Relaxed surfaces of Ta3Lu6C8 (P-31m)

Miller indices refer to the conventional cell with roughly a = 5.8 Å, c = 8.4 Å. A slab's termination, or an adsorbate's site, needn't be the most stable one. Unless it was free, the lattice is the bulk crystal's, which may come from another functional.

A (2-1-11) slab (32 C, 24 Lu and 12 Ta atoms, net moment 2 μB), relaxed in r2SCAN with the first 28 atoms held:
68
Lattice="9.9052 0 0 4.9526 8.797 0 0 0 25.7059" pbc="T T F"
Lu 3.236 1.288 10.782
Lu 6.669 1.288 10.782
C 6.601 8.406 11.174
C 9.905 8.407 11.17
C 13.209 8.406 11.174
Ta 4.953 6.938 11.676
Ta 8.254 6.938 11.676
Ta 11.556 6.938 11.676
C 3.304 5.47 12.178
C 6.601 5.47 12.178
C 9.905 5.469 12.182
Lu 8.189 3.791 12.57
Lu 11.622 3.791 12.57
Lu 4.953 3.754 12.678
C 3.302 2.075 13.028
C 6.603 2.075 13.028
Lu 4.953 0.396 13.379
Lu 1.716 0.359 13.486
Lu 8.189 0.359 13.486
C 4.953 7.478 13.874
C 8.257 7.477 13.878
C 11.554 7.477 13.878
Ta 6.603 6.009 14.38
Ta 9.905 6.009 14.38
Ta 13.207 6.009 14.38
C 4.953 4.539 14.886
C 8.257 4.541 14.882
C 11.554 4.541 14.882
Lu 4.96 1.453 7.43
Lu 1.658 1.935 8.019
Lu 8.243 1.939 8.02
C 3.297 0.347 8.386
C 6.61 0.345 8.393
C 9.905 0.447 8.529
C 4.953 2.802 9.207
Ta 6.582 7.832 9.203
Ta 9.906 7.777 9.227
Ta 13.229 7.834 9.203
C 4.953 6.425 9.492
C 8.253 6.43 9.515
C 11.557 6.429 9.515
Lu 3.268 4.745 9.868
Lu 6.638 4.743 9.866
Lu 9.905 4.667 9.864
C 11.568 3 10.048
C 8.242 3 10.054
C 4.952 3.112 10.454
Lu 9.905 1.412 10.733
Lu 9.905 2.74 15.324
Lu 3.267 2.78 15.284
Lu 6.639 2.78 15.284
C 1.701 1.12 16.014
C 8.204 1.12 16.014
Lu 4.953 8.234 16.181
Lu 8.218 8.173 16.23
Lu 11.592 8.173 16.23
C 6.619 6.501 16.56
C 9.905 6.493 16.56
C 13.191 6.501 16.56
Ta 4.953 5.103 16.839
Ta 8.264 5.083 16.847
Ta 11.546 5.083 16.847
C 9.905 3.666 17.541
C 3.317 3.703 17.585
C 6.588 3.703 17.585
Lu 1.677 2.189 18.048
Lu 8.228 2.189 18.048
Lu 4.953 2.361 18.292

A (2-1-12) slab (40 C, 30 Lu and 15 Ta atoms, net moment 4.1 μB), relaxed in r2SCAN:
85
Lattice="9.9052 0 0 0 10.0953 0 0 0 24.8895" pbc="T T F"
Lu 0 0.114 7.383
C 1.694 1.815 7.67
C 8.212 1.815 7.67
Lu 0 3.577 7.709
Lu 3.229 3.663 7.738
Lu 6.676 3.663 7.738
C 1.629 8.343 7.731
C 4.953 8.318 7.744
C 8.277 8.343 7.731
Lu 3.21 10.093 7.683
Lu 6.695 10.093 7.683
C 1.663 5.335 7.901
C 4.953 5.323 7.884
C 8.242 5.335 7.901
Ta 3.307 6.847 7.993
Ta 6.598 6.847 7.993
Ta 0 6.886 8
C 3.296 0.206 10.037
C 6.609 0.206 10.037
Lu 1.702 1.962 10.019
Lu 8.203 1.962 10.019
C 0 6.807 10.042
C 3.298 3.684 10.15
C 6.607 3.684 10.15
Ta 1.645 5.186 10.141
Ta 8.261 5.186 10.141
C 3.306 6.797 10.052
C 6.599 6.797 10.052
Lu 1.717 8.563 10.123
Lu 4.953 8.63 10.057
Lu 8.189 8.563 10.123
Lu 4.953 1.911 10.153
C 0 3.687 10.165
Ta 4.953 5.193 10.156
Lu 3.228 0.371 12.424
Lu 6.677 0.371 12.424
Ta 0 3.616 12.445
Ta 3.288 3.616 12.445
Ta 6.617 3.616 12.445
C 1.647 5.159 12.368
C 4.953 5.164 12.368
C 8.258 5.159 12.368
Lu 0 6.948 12.36
C 1.653 8.664 12.445
C 8.252 8.664 12.445
Lu 0 0.285 12.53
C 1.647 2.074 12.521
C 4.953 2.069 12.521
C 8.258 2.074 12.521
Lu 3.228 6.862 12.465
Lu 6.677 6.862 12.465
Ta 1.645 2.046 14.749
Ta 4.953 2.039 14.733
Ta 8.261 2.046 14.749
C 0 3.545 14.724
C 3.298 3.548 14.74
C 6.607 3.548 14.74
Lu 4.953 5.322 14.736
C 0 0.426 14.848
C 3.306 0.435 14.838
C 6.599 0.435 14.838
Lu 4.953 8.698 14.833
Lu 1.717 8.764 14.766
Lu 8.189 8.764 14.766
Lu 1.702 5.271 14.87
Lu 8.203 5.271 14.87
C 3.296 7.027 14.852
C 6.609 7.027 14.852
Ta 0 0.347 16.889
Ta 3.307 0.385 16.897
Ta 6.598 0.385 16.897
C 1.663 1.898 16.989
C 4.953 1.909 17.005
C 8.242 1.898 16.989
C 4.953 9.009 17.145
Lu 3.229 3.57 17.151
Lu 6.676 3.57 17.151
Lu 0 3.656 17.18
C 1.694 5.417 17.219
C 8.212 5.417 17.219
Lu 3.21 7.235 17.207
Lu 6.695 7.235 17.207
C 1.629 8.985 17.159
C 8.277 8.985 17.159
Lu 0 7.118 17.507
